Relaxed structures from a DFT study of interstitial O in amorphous In-Ga-Zn oxide (In:Ga:Zn = 3:1:2)

They can include metastable forms and reference structures, such as a clean host or a free molecule. Learned potentials proposed many of the starting structures, and made any amorphous part.

A periodic cell (Ga12In36O97Zn24), relaxed in r2SCAN:
169
Lattice="13.0138 0 0 0 13.0138 0 0 0 13.0138" pbc="T T T"
O 12.306 2.76 0.042
Zn 7.34 7.496 0.012
O 2.166 0.768 0.089
In 8.628 4.315 0.329
O 10.809 0.077 0.385
O 3.378 3.179 0.364
In 5.359 4.256 0.426
O 4.72 9.66 0.498
O 4.672 12.913 0.538
O 7.588 12.919 0.479
O 1.985 8.124 0.573
Zn 10.239 9.041 0.693
In 1.385 10.052 0.949
Zn 12.09 11.868 1.223
Ga 9.267 12.579 1.193
O 6.99 3.104 1.268
In 1.104 6.399 1.305
O 9.574 10.745 1.322
O 12.441 5.087 1.373
Zn 10.806 6.126 1.505
O 7.415 8.35 1.739
Zn 2.854 12.942 1.676
Ga 12.402 3.263 1.819
O 4.677 7.184 1.79
Zn 6.141 12.703 1.853
O 12.562 10.123 2.112
O 9.094 5.279 2.17
In 2.764 3.279 2.349
O 10.335 7.827 2.305
In 5.471 9.049 2.269
O 2.618 11.13 2.275
Zn 8.239 10.098 2.444
O 2.42 5.336 2.539
O 4.827 4.322 2.564
O 0.831 2.673 2.71
O 10.853 2.8 2.689
O 6.469 10.967 2.707
O 12.673 12.892 2.8
O 9.257 0.174 2.939
O 3.204 1.276 3.021
O 0.359 7.084 3.145
Ga 4.664 6.085 3.244
In 8.361 7.213 3.231
In 6.29 3.057 3.308
O 6.161 0.898 3.359
In 12.05 8.594 3.459
In 11.09 0.942 3.648
Zn 1.174 1.068 3.835
In 9.703 4.115 3.861
O 6.353 6.525 4.024
O 4.603 9.338 4.132
Zn 12.875 11.422 4.126
O 8.21 9.26 4.228
In 2.86 10.681 4.319
O 8.024 2.995 4.353
In 1.604 6.053 4.429
In 8.015 0.776 4.546
O 0.769 9.672 4.5
O 3.652 6.514 4.738
In 4.442 0.826 4.757
O 8.93 5.932 4.779
In 6.376 10.614 4.817
O 1.561 12.27 4.893
O 12.613 1.453 5.13
O 4.951 2.898 5.089
O 11.386 4.682 5.065
O 11.167 11.666 5.123
O 10.942 8.373 5.228
O 1.464 4.218 5.303
O 4.562 11.793 5.301
O 9.847 1.429 5.495
In 9.7 10.196 5.464
O 8.036 11.737 5.494
Zn 7.136 5.864 5.643
O 2.594 1.575 5.653
Zn 3.148 3.452 5.77
In 4.413 8.103 5.874
In 12.717 3.355 6.023
O 6.546 0.856 6.133
In 10.479 6.367 6.056
O 1.098 7.222 6.186
Ga 1.033 9.072 6.196
O 2.865 9.629 6.306
Ga 1.688 0.23 6.505
In 11.235 0.238 6.615
O 6.079 9.427 6.56
In 5.939 2.634 7.031
Zn 9.706 2.756 6.967
O 6.602 4.594 6.979
O 7.888 6.924 7.184
O 9.785 4.637 7.404
O 9.254 9.473 7.385
In 4.261 11.144 7.448
In 7.636 12.61 7.448
O 0.109 12.847 7.409
O 3.669 4.171 7.465
Ga 7.548 8.683 7.486
O 12.87 9.516 7.521
O 11.587 2.198 7.664
Ga 0.373 6.503 7.694
O 4.593 7.256 7.744
O 2.964 12.722 7.718
O 0.082 4.655 7.8
O 11.57 6.884 7.78
O 9.645 12.501 7.83
O 8.027 2.18 7.922
Zn 5.018 5.432 7.89
Zn 11.041 8.798 8.067
O 5.971 11.929 8.445
O 1.409 2.194 8.483
In 7.972 5.243 8.551
In 0.236 11.219 8.61
In 2.031 4.213 8.707
O 5.004 1.915 8.755
Zn 3.062 1.24 8.991
In 11.16 4.901 9.021
O 1.706 6.479 9.012
Zn 3.244 7.706 8.973
O 3.794 9.818 9.03
O 8.092 3.048 9.129
Ga 12.715 1.973 9.197
O 7.16 8.928 9.281
O 6.014 5.004 9.606
Zn 10.077 12.226 9.697
Zn 5.445 0.218 9.859
O 11.665 11.194 9.865
O 1.754 11.456 9.881
O 9.395 5.713 9.957
O 10.637 8.669 9.974
Zn 5.041 3.3 10.146
O 10.145 1.063 10.248
O 11.964 3.358 10.258
In 5.417 9.357 10.3
O 3.107 3.682 10.367
Ga 8.554 1.878 10.493
O 12.172 6.083 10.54
O 0.827 8.911 10.52
In 8.766 9.378 10.453
O 12.941 0.789 10.622
Ga 2.433 9.87 10.569
O 7.144 0.729 10.733
O 3.639 0.577 10.787
Zn 0.873 7.024 10.849
O 3.432 8.252 10.88
O 8.95 11.295 10.978
Zn 5.892 6.066 11.131
In 10.407 6.989 11.323
In 12.124 9.811 11.311
O 5.659 11.211 11.287
In 1.46 12.658 11.542
O 5.949 7.898 11.711
Zn 7.39 12.049 11.693
In 11.338 1.39 11.89
O 5.426 2.557 11.991
Zn 2.728 4.519 12.005
In 12.314 4.575 12.057
O 8.82 2.586 12.184
O 8.927 8.265 12.232
O 2.721 10.839 12.21
O 1.189 5.635 12.276
O 4.28 5.682 12.31
Ga 3.807 1.51 12.427
O 11.669 8.296 12.646
O 10.373 5.367 12.702
O 0.114 11.24 12.651
Ga 4.456 11.265 12.699
Zn 7.058 1.716 12.798
O 7.034 5.533 12.757
In 3.963 7.723 12.867

A periodic cell (Ga12In36O97Zn24), relaxed in HSE06:
169
Lattice="13.0138 0 0 0 13.0138 0 0 0 13.0138" pbc="T T T"
O 12.252 2.788 0.026
Zn 7.327 7.509 0.008
O 2.186 0.751 0.057
In 8.605 4.336 0.338
O 10.823 0.058 0.409
O 3.375 3.168 0.368
In 5.341 4.25 0.444
O 4.688 9.648 0.523
O 4.678 12.891 0.544
O 7.6 12.932 0.493
O 1.98 8.108 0.571
Zn 10.237 9.044 0.7
In 1.394 10.036 0.945
Ga 9.271 12.578 1.21
O 6.963 3.118 1.283
In 1.102 6.386 1.304
O 9.561 10.747 1.336
Zn 12.095 11.832 1.252
O 12.428 5.096 1.366
Zn 10.79 6.126 1.493
Zn 2.872 12.936 1.659
Ga 12.387 3.278 1.804
O 4.668 7.183 1.799
O 7.399 8.334 1.753
Zn 6.151 12.695 1.86
O 12.564 10.062 2.066
O 9.092 5.273 2.176
In 2.74 3.265 2.335
O 10.333 7.824 2.304
In 5.461 9.038 2.276
O 2.596 11.126 2.277
Zn 8.221 10.08 2.442
O 2.391 5.303 2.522
O 4.816 4.311 2.584
O 0.817 2.635 2.65
O 10.856 2.813 2.696
O 6.459 10.951 2.716
O 12.638 12.859 2.84
O 9.27 0.186 2.95
O 3.19 1.276 3.016
O 0.383 7.074 3.148
Ga 4.705 6.082 3.247
In 8.368 7.21 3.237
In 6.276 3.038 3.315
O 6.158 0.889 3.375
In 12.071 8.578 3.442
In 11.093 0.97 3.649
Zn 1.161 1.066 3.833
In 9.687 4.112 3.857
O 6.388 6.488 4.013
O 4.6 9.346 4.135
O 8.215 9.241 4.224
Zn 12.862 11.435 4.198
O 8.021 2.987 4.332
In 2.858 10.683 4.313
In 1.635 6.042 4.416
In 8.031 0.775 4.547
O 0.756 9.681 4.499
In 4.419 0.822 4.742
O 3.666 6.537 4.712
O 8.956 5.943 4.787
In 6.368 10.613 4.817
O 1.574 12.263 4.893
O 12.613 1.458 5.125
O 4.961 2.856 5.114
O 11.378 4.643 5.057
O 10.962 8.347 5.198
O 11.154 11.627 5.18
O 1.467 4.199 5.256
O 4.562 11.804 5.303
In 9.698 10.154 5.45
O 9.861 1.425 5.494
O 8.038 11.708 5.482
O 2.587 1.561 5.653
Zn 7.16 5.86 5.653
Zn 3.144 3.43 5.807
In 4.388 8.121 5.877
In 12.734 3.35 6.013
In 10.54 6.343 6.017
O 6.626 0.852 6.149
O 1.112 7.222 6.17
Ga 1.028 9.07 6.187
O 2.856 9.638 6.293
Ga 1.694 0.212 6.504
In 11.23 0.229 6.617
O 6.066 9.437 6.554
In 6.002 2.611 7.019
Zn 9.737 2.756 6.989
O 6.606 4.574 6.98
O 7.79 6.92 7.222
O 9.8 4.655 7.402
O 9.245 9.438 7.354
In 7.659 12.559 7.427
O 0.109 12.81 7.38
O 3.614 4.239 7.461
Ga 7.526 8.686 7.494
O 12.882 9.511 7.526
In 4.27 11.155 7.457
O 11.607 2.179 7.659
Ga 0.394 6.498 7.674
O 11.592 6.879 7.749
O 4.562 7.253 7.722
O 2.969 12.718 7.716
O 0.095 4.657 7.773
O 9.647 12.519 7.85
Zn 5.027 5.43 7.878
O 8.065 2.219 7.96
Zn 11.036 8.779 8.062
O 5.977 11.959 8.426
O 1.41 2.204 8.498
In 7.974 5.245 8.55
In 0.225 11.213 8.607
O 5.007 1.955 8.723
In 2.018 4.22 8.722
Zn 3.066 1.245 8.98
In 11.161 4.941 9.01
O 1.691 6.482 9.016
Zn 3.244 7.698 8.98
O 3.809 9.83 9.035
O 8.135 3.064 9.139
Ga 12.717 2.002 9.209
O 7.161 8.988 9.283
O 6.018 5.02 9.604
Zn 10.086 12.248 9.717
Zn 5.479 0.279 9.823
O 9.4 5.752 9.929
O 11.687 11.22 9.891
O 1.737 11.451 9.878
O 10.624 8.692 9.965
Zn 5.029 3.321 10.138
O 11.986 3.41 10.223
O 10.157 1.08 10.309
In 5.417 9.356 10.309
O 3.099 3.707 10.369
Ga 8.568 1.905 10.52
O 12.149 6.106 10.543
O 0.835 8.917 10.534
In 8.766 9.397 10.458
O 12.963 0.818 10.637
Ga 2.44 9.873 10.562
O 7.155 0.754 10.742
O 3.673 0.592 10.764
Zn 0.858 7.023 10.847
O 3.44 8.259 10.877
O 8.941 11.306 10.97
Zn 5.882 6.052 11.153
In 10.391 7.011 11.314
In 12.139 9.819 11.306
O 5.684 11.171 11.321
In 1.458 12.638 11.539
O 5.933 7.895 11.709
Zn 7.388 12.07 11.695
In 11.378 1.34 11.921
O 5.414 2.569 11.994
Zn 2.718 4.518 12.02
In 12.279 4.59 12.042
O 8.775 2.627 12.2
O 8.911 8.274 12.218
O 2.733 10.837 12.196
O 1.162 5.62 12.276
O 4.271 5.68 12.336
Ga 3.811 1.51 12.405
O 11.642 8.32 12.614
O 10.347 5.387 12.689
O 0.132 11.238 12.658
Ga 4.463 11.249 12.702
Zn 7.052 1.733 12.809
O 7.013 5.537 12.78
In 3.958 7.721 12.871

A periodic cell (Ga12In36O97Zn24, charge -1, net moment 1 μB), relaxed in r2SCAN:
169
Lattice="13.0138 0 0 0 13.0138 0 0 0 13.0138" pbc="T T T"
O 12.226 2.768 0.035
Zn 7.348 7.503 0.019
O 2.138 0.76 0.083
O 10.74 0.075 0.321
In 8.634 4.297 0.346
O 3.368 3.152 0.371
In 5.364 4.213 0.418
O 7.56 12.926 0.424
O 4.708 9.662 0.485
O 4.631 12.91 0.538
O 1.962 8.123 0.603
Zn 10.207 9.063 0.719
In 1.354 10.056 0.964
O 6.987 3.078 1.238
Zn 12.026 11.909 1.208
Ga 9.22 12.592 1.169
In 1.08 6.394 1.33
O 12.412 5.088 1.392
O 9.553 10.761 1.355
Zn 10.777 6.126 1.538
Zn 2.83 12.94 1.678
Ga 12.365 3.248 1.808
O 4.655 7.201 1.819
O 7.401 8.342 1.763
Zn 6.142 12.726 1.804
O 9.078 5.272 2.211
O 12.545 10.159 2.169
O 10.307 7.834 2.328
In 5.458 9.071 2.262
O 2.605 11.12 2.277
In 2.747 3.264 2.35
Zn 8.229 10.097 2.482
O 4.809 4.318 2.552
O 2.395 5.319 2.552
O 0.808 2.663 2.683
O 10.837 2.806 2.73
O 6.457 10.982 2.709
O 12.627 12.919 2.774
O 9.214 0.193 2.916
O 3.171 1.267 3.035
O 0.329 7.064 3.174
O 6.134 0.904 3.315
In 6.271 3.051 3.289
Ga 4.65 6.073 3.251
In 8.323 7.195 3.266
In 12.027 8.587 3.483
In 11.045 0.931 3.663
Zn 1.133 1.065 3.82
In 9.674 4.097 3.908
O 6.337 6.46 4.063
O 4.593 9.32 4.134
Zn 12.852 11.395 4.054
O 8.182 9.245 4.256
In 2.841 10.661 4.319
O 7.983 2.985 4.377
In 1.578 6.01 4.448
In 7.976 0.762 4.526
O 0.762 9.647 4.512
O 3.624 6.5 4.74
In 4.448 0.822 4.764
O 8.895 5.917 4.827
In 6.349 10.615 4.827
O 1.534 12.261 4.839
O 12.584 1.442 5.128
O 4.94 2.911 5.1
O 11.329 4.665 5.145
O 11.148 11.635 5.068
O 1.416 4.165 5.301
O 10.919 8.358 5.251
O 4.519 11.765 5.293
O 9.803 1.389 5.515
In 9.672 10.197 5.51
O 8.02 11.73 5.487
O 2.6 1.544 5.687
Zn 7.104 5.779 5.695
Zn 3.129 3.425 5.789
In 4.388 8.086 5.876
O 6.418 0.771 6.036
In 12.67 3.324 6.071
In 10.435 6.364 6.088
O 1.076 7.192 6.195
Ga 1.023 9.044 6.204
O 2.848 9.607 6.316
Ga 1.688 0.17 6.472
In 11.234 0.186 6.594
O 6.043 9.418 6.571
In 6.011 2.532 7.039
Zn 9.614 2.613 7.129
O 6.609 4.499 7.057
O 7.778 6.857 7.236
O 9.222 9.365 7.389
In 4.284 11.128 7.45
In 7.668 12.667 7.431
O 0.112 12.772 7.353
O 3.549 4.238 7.456
O 9.681 4.515 7.53
Ga 7.493 8.628 7.5
O 12.866 9.476 7.542
O 11.561 2.138 7.678
Ga 0.364 6.479 7.709
O 4.562 7.241 7.746
O 2.932 12.667 7.724
O 0.045 4.64 7.836
O 11.552 6.861 7.785
O 9.703 12.301 7.759
Zn 4.976 5.398 7.855
O 8.01 1.792 8.006
Zn 11.028 8.774 8.082
O 5.982 11.95 8.419
O 1.335 2.168 8.583
In 0.248 11.191 8.607
O 4.952 1.923 8.736
In 7.926 5.209 8.686
In 1.979 4.186 8.756
Zn 3.003 1.193 8.996
O 1.677 6.489 9.039
Zn 3.23 7.703 8.992
In 11.102 4.973 9.058
O 3.764 9.835 9.057
Ga 12.615 1.984 9.267
O 7.117 8.925 9.29
O 5.889 5.044 9.597
Zn 10.102 12.255 9.67
Zn 5.391 0.194 9.842
Ga 8.334 1.829 9.879
O 9.413 6.03 9.856
O 11.703 11.262 9.893
O 1.706 11.513 9.937
O 10.672 8.741 9.997
O 9.996 1.12 10.1
Zn 5.013 3.283 10.155
O 7.927 3.585 10.245
O 11.846 3.404 10.277
In 5.388 9.341 10.335
O 3.082 3.684 10.399
In 8.757 9.377 10.409
O 0.816 8.942 10.539
O 12.171 6.116 10.578
Ga 2.415 9.912 10.591
O 7.084 0.749 10.708
O 12.74 0.846 10.72
O 3.63 0.573 10.778
Zn 0.875 7.048 10.873
O 3.406 8.261 10.901
O 8.92 11.307 10.902
Zn 5.888 6.035 11.176
In 12.108 9.85 11.319
O 5.625 11.211 11.284
In 10.426 7.06 11.37
Zn 7.374 12.057 11.642
In 1.279 12.713 11.577
O 5.931 7.879 11.735
In 10.99 1.564 11.88
O 5.41 2.544 11.984
Zn 2.712 4.51 12.041
In 12.287 4.594 12.081
O 8.91 8.328 12.24
O 2.674 10.843 12.24
O 9.026 2.537 12.32
O 1.178 5.639 12.3
Ga 3.796 1.483 12.422
O 4.268 5.67 12.352
Zn 7.176 1.761 12.593
O 10.346 5.42 12.713
O 11.666 8.353 12.686
O 0.071 11.241 12.691
Ga 4.412 11.271 12.692
O 7.04 5.54 12.787
In 3.943 7.714 12.889

A periodic cell (Ga12In36O97Zn24, charge -1, net moment 1 μB), relaxed in HSE06:
169
Lattice="13.0138 0 0 0 13.0138 0 0 0 13.0138" pbc="T T T"
O 2.158 0.735 0.049
O 12.199 2.8 0.03
Zn 7.332 7.491 0.021
O 10.746 0.057 0.34
O 3.374 3.132 0.369
In 5.361 4.199 0.425
In 8.636 4.288 0.364
O 7.569 12.922 0.438
O 4.694 9.646 0.506
O 4.636 12.891 0.538
O 1.962 8.108 0.608
Zn 10.189 9.059 0.715
In 1.375 10.045 0.96
Zn 12.027 11.885 1.224
Ga 9.225 12.588 1.185
O 6.974 3.086 1.255
In 1.089 6.379 1.333
O 12.407 5.104 1.393
O 9.543 10.758 1.369
Zn 10.768 6.13 1.524
Zn 2.849 12.937 1.665
Ga 12.36 3.27 1.802
O 4.649 7.201 1.827
O 7.39 8.326 1.772
Zn 6.147 12.719 1.81
O 9.084 5.272 2.22
O 12.569 10.136 2.153
In 2.739 3.248 2.333
O 10.316 7.835 2.325
In 5.45 9.06 2.273
O 2.597 11.117 2.28
O 2.377 5.287 2.544
Zn 8.208 10.084 2.479
O 0.805 2.642 2.638
O 4.806 4.308 2.557
O 10.849 2.827 2.747
O 6.445 10.969 2.721
O 12.597 12.905 2.799
O 9.227 0.205 2.925
O 3.161 1.266 3.038
Ga 4.687 6.066 3.249
O 0.361 7.057 3.18
O 6.134 0.903 3.321
In 6.264 3.043 3.292
In 8.333 7.193 3.266
In 12.062 8.579 3.45
In 11.045 0.96 3.665
Zn 1.115 1.061 3.806
In 9.665 4.104 3.909
O 6.378 6.415 4.033
O 4.595 9.327 4.14
Zn 12.842 11.397 4.085
O 8.188 9.234 4.253
In 2.841 10.666 4.318
O 7.988 2.985 4.354
In 1.613 6 4.443
In 7.985 0.766 4.519
O 0.766 9.655 4.512
O 3.646 6.518 4.718
In 4.446 0.826 4.758
O 8.933 5.948 4.845
In 6.34 10.624 4.83
O 1.541 12.262 4.829
O 12.583 1.45 5.126
O 4.944 2.893 5.104
O 11.337 4.643 5.13
O 11.14 11.607 5.103
O 10.961 8.359 5.208
O 1.415 4.156 5.28
O 4.517 11.777 5.295
O 9.808 1.378 5.515
In 9.669 10.177 5.485
O 8.016 11.72 5.479
O 2.621 1.526 5.713
Zn 7.128 5.783 5.692
Zn 3.125 3.409 5.816
In 4.364 8.105 5.883
O 6.454 0.783 6.027
In 10.548 6.386 6.001
In 12.679 3.32 6.067
O 1.078 7.191 6.182
Ga 1.018 9.043 6.197
O 2.84 9.615 6.307
Ga 1.693 0.15 6.463
In 11.229 0.176 6.594
O 6.024 9.442 6.571
In 6.032 2.529 7.026
O 6.61 4.487 7.043
Zn 9.629 2.607 7.147
O 7.64 6.878 7.264
O 9.222 9.33 7.339
O 0.109 12.742 7.322
In 7.682 12.669 7.412
O 3.515 4.283 7.453
O 9.681 4.512 7.535
Ga 7.474 8.656 7.505
In 4.294 11.137 7.459
O 12.883 9.477 7.551
O 11.573 2.123 7.677
Ga 0.38 6.473 7.698
O 4.517 7.241 7.73
O 2.911 12.636 7.731
O 0.054 4.639 7.816
O 11.564 6.857 7.751
O 9.699 12.321 7.776
Zn 4.982 5.402 7.857
O 8.018 1.783 8.022
Zn 11.025 8.768 8.083
O 5.987 11.987 8.391
O 1.324 2.17 8.621
In 7.927 5.247 8.641
In 0.258 11.195 8.603
O 4.948 1.952 8.702
In 1.969 4.179 8.757
Zn 2.989 1.173 8.993
In 11.095 4.995 9.038
O 1.662 6.488 9.042
Zn 3.217 7.703 9.004
O 3.772 9.855 9.071
Ga 12.597 2.002 9.292
O 7.123 8.995 9.291
O 5.912 5.035 9.593
Zn 10.119 12.261 9.686
Zn 5.419 0.248 9.804
O 9.403 6.021 9.846
Ga 8.353 1.806 9.882
O 11.722 11.256 9.893
O 10.643 8.75 9.988
O 1.68 11.522 9.964
O 10.012 1.132 10.13
Zn 4.979 3.292 10.146
O 7.949 3.593 10.199
O 11.849 3.447 10.254
In 5.386 9.332 10.344
O 3.068 3.719 10.398
In 8.749 9.399 10.435
O 0.829 8.942 10.549
O 12.146 6.133 10.573
Ga 2.42 9.924 10.597
O 7.093 0.763 10.717
O 3.681 0.592 10.753
O 12.714 0.872 10.753
Zn 0.858 7.041 10.868
O 3.419 8.272 10.904
O 8.919 11.32 10.908
Zn 5.884 6.011 11.187
In 12.12 9.842 11.304
O 5.646 11.168 11.315
In 10.402 7.065 11.355
Zn 7.367 12.066 11.649
In 1.218 12.707 11.594
O 5.925 7.864 11.725
In 10.958 1.566 11.931
O 5.417 2.554 11.983
Zn 2.709 4.51 12.058
In 12.261 4.609 12.067
O 8.89 8.322 12.23
O 2.682 10.831 12.246
O 1.156 5.626 12.302
Ga 3.811 1.47 12.403
O 9.039 2.536 12.373
O 4.269 5.665 12.378
Zn 7.198 1.77 12.614
O 10.331 5.435 12.705
O 11.632 8.369 12.654
O 0.076 11.221 12.698
Ga 4.418 11.252 12.697
O 7.041 5.519 12.797
In 3.944 7.71 12.891

A periodic cell (Ga12In36O97Zn24, charge -2), relaxed in r2SCAN:
169
Lattice="13.0138 0 0 0 13.0138 0 0 0 13.0138" pbc="T T T"
O 2.157 0.772 0.042
O 12.243 2.753 0.03
Zn 7.376 7.494 0.021
O 10.753 0.042 0.311
O 3.382 3.155 0.354
In 5.377 4.208 0.421
In 8.645 4.268 0.354
O 7.559 12.895 0.425
O 4.631 12.904 0.537
O 1.936 8.122 0.587
O 4.617 9.696 0.563
Zn 10.215 9.057 0.721
In 1.352 10.057 0.972
Zn 12.02 11.885 1.22
Ga 9.226 12.594 1.159
O 6.98 3.095 1.276
In 1.085 6.382 1.315
O 12.423 5.076 1.389
O 9.565 10.757 1.354
Zn 10.784 6.114 1.541
Zn 2.828 12.965 1.654
Ga 12.38 3.232 1.8
O 4.652 7.217 1.832
O 7.42 8.346 1.762
Zn 6.139 12.721 1.799
O 9.088 5.265 2.207
O 12.533 10.137 2.18
In 2.756 3.264 2.331
O 10.31 7.825 2.33
In 5.484 9.07 2.27
O 2.55 11.161 2.291
O 2.389 5.316 2.544
Zn 8.25 10.106 2.495
O 4.805 4.327 2.567
O 0.826 2.632 2.658
O 10.861 2.808 2.744
O 6.474 10.983 2.722
O 12.637 12.908 2.778
O 9.224 0.19 2.909
O 3.193 1.27 3.029
O 0.323 7.062 3.159
O 6.141 0.897 3.311
In 6.264 3.047 3.299
Ga 4.636 6.081 3.253
In 8.33 7.199 3.267
In 12.011 8.567 3.516
In 11.058 0.925 3.66
Zn 1.157 1.079 3.857
In 9.677 4.088 3.91
O 6.305 6.52 4.091
O 4.586 9.346 4.125
Zn 12.86 11.385 4.051
O 8.196 9.245 4.257
In 2.837 10.675 4.321
O 7.979 2.979 4.396
In 1.561 6.01 4.443
In 7.984 0.757 4.521
O 0.754 9.633 4.519
O 3.595 6.521 4.722
In 4.459 0.823 4.771
O 8.855 5.885 4.792
In 6.359 10.617 4.836
O 1.528 12.252 4.875
O 12.586 1.447 5.134
O 4.939 2.906 5.11
O 11.162 11.626 5.074
O 1.383 4.146 5.243
O 11.267 4.673 5.209
O 10.879 8.337 5.278
O 4.521 11.764 5.305
O 9.821 1.378 5.495
In 9.687 10.19 5.526
O 8.042 11.722 5.483
O 2.571 1.545 5.652
Zn 7.087 5.778 5.692
Zn 3.106 3.418 5.775
In 4.388 8.103 5.843
O 6.413 0.746 6.018
In 12.649 3.341 6.073
In 10.262 6.341 6.203
O 1.073 7.191 6.203
Ga 1.029 9.043 6.214
O 2.844 9.631 6.317
Ga 1.702 0.176 6.501
O 6.095 9.376 6.546
In 11.251 0.187 6.589
In 6.087 2.529 7.026
O 6.56 4.535 7.049
Zn 9.631 2.601 7.121
O 7.972 6.84 7.19
O 3.447 4.328 7.387
O 9.23 9.395 7.426
In 7.695 12.637 7.426
O 0.124 12.788 7.38
Ga 7.53 8.59 7.488
O 12.86 9.482 7.54
In 4.269 11.155 7.464
O 9.65 4.489 7.564
O 11.572 2.134 7.684
Ga 0.353 6.453 7.701
O 4.541 7.282 7.7
O 2.978 12.738 7.737
O 0.054 4.622 7.85
Zn 4.903 5.414 7.827
O 11.54 6.84 7.798
O 9.742 12.279 7.758
O 8.05 1.719 7.932
Zn 11.04 8.759 8.073
O 5.998 11.932 8.413
O 1.351 2.186 8.645
In 0.205 11.194 8.621
O 4.99 1.968 8.711
In 2.007 4.196 8.811
In 7.854 5.167 8.753
Zn 3.068 1.29 9.022
O 1.666 6.489 9.045
Zn 3.24 7.677 8.991
In 11.093 4.955 9.069
O 3.77 9.852 9.062
Ga 12.617 1.981 9.281
O 7.123 8.842 9.284
O 5.796 5.347 9.551
Zn 10.093 12.304 9.683
Zn 5.416 0.229 9.806
Ga 8.277 1.875 9.844
O 9.395 5.957 9.898
O 11.669 11.253 9.913
O 1.69 11.512 9.921
O 7.501 3.484 9.995
O 10.681 8.711 9.991
O 9.949 1.173 10.097
Zn 5.381 3.352 10.126
O 11.851 3.4 10.287
In 5.398 9.324 10.319
O 3.253 3.686 10.358
In 8.77 9.374 10.375
O 0.817 8.94 10.539
O 12.172 6.109 10.585
Ga 2.417 9.914 10.576
O 7.098 0.708 10.69
O 12.702 0.825 10.721
O 3.675 0.559 10.764
Zn 0.873 7.044 10.874
O 3.411 8.254 10.891
O 8.913 11.299 10.875
Zn 5.846 6.107 11.221
In 12.104 9.835 11.325
O 5.638 11.163 11.307
In 10.415 7.04 11.37
Zn 7.369 12.039 11.637
In 1.265 12.71 11.568
O 5.917 7.949 11.816
In 10.944 1.575 11.899
O 5.457 2.53 12.01
Zn 2.767 4.505 11.976
In 12.298 4.584 12.084
O 8.917 8.334 12.223
O 2.667 10.847 12.221
O 1.205 5.61 12.281
Ga 3.831 1.498 12.384
O 4.266 5.696 12.409
O 9.052 2.476 12.451
Zn 7.215 1.746 12.592
O 10.358 5.41 12.721
O 11.665 8.335 12.687
O 0.072 11.228 12.695
Ga 4.405 11.273 12.685
O 7.056 5.538 12.779
In 3.93 7.746 12.908
